Relaxed crystal structures

Ge3N4 (P-3m1), relaxed in r2SCAN:
{"group": "P-3m1", "cell": {"a": 3.035, "c": 9.852}, "sites": [["Ge", "1a", 0, 0, 0], ["Ge", "2d", "1/3", "2/3", 0.292], ["N", "2d", "1/3", "2/3", 0.1028], ["N", "2d", "2/3", "1/3", 0.3509]]}

Ge3N4 (P3m1), relaxed in r2SCAN:
{"group": "P3m1", "cell": {"a": 3.07, "c": 9.486}, "sites": [["N", "1c", "2/3", "1/3", 0], ["Ge", "1a", 0, 0, 0.0817], ["N", "1b", "1/3", "2/3", 0.2163], ["Ge", "1b", "1/3", "2/3", 0.3981], ["N", "1a", 0, 0, 0.4901], ["Ge", "1a", 0, 0, 0.7006], ["N", "1b", "1/3", "2/3", 0.7364]]}

Ge3N4 (Cmmm), relaxed in r2SCAN:
{"group": "Cmmm", "cell": {"a": 5.588, "b": 8.587, "c": 3.011}, "sites": [["Ge", "2a", 0, 0, 0], ["Ge", "4j", 0, 0.3414, 0.5], ["N", "4h", 0.2563, 0, 0.5], ["N", "4i", 0, 0.2249, 0]]}

Ge3N4 (C2/m), relaxed in r2SCAN:
{"group": "C2/m", "cell": {"a": 12.875, "b": 3.036, "c": 10.393, "beta": 133.25}, "sites": [["Ge", "4i", 0.2514, 0, 0.6336], ["Ge", "4i", 0.0829, 0, 0.9679], ["Ge", "4i", 0.555, 0, 0.6894], ["N", "4i", 0.8771, 0, 0.8203], ["N", "4i", 0.6208, 0, 0.9135], ["N", "4i", 0.3542, 0, 0.5407], ["N", "4i", 0.1307, 0, 0.6843]]}

Ge3N4 (P63/mmc), relaxed in r2SCAN:
{"group": "P6_3/mmc", "cell": {"a": 3.012, "c": 20.352}, "sites": [["Ge", "2b", 0, 0, 0.25], ["Ge", "4f", "1/3", "2/3", 0.1018], ["N", "4f", "1/3", "2/3", 0.1935], ["N", "4f", "2/3", "1/3", 0.0726]]}
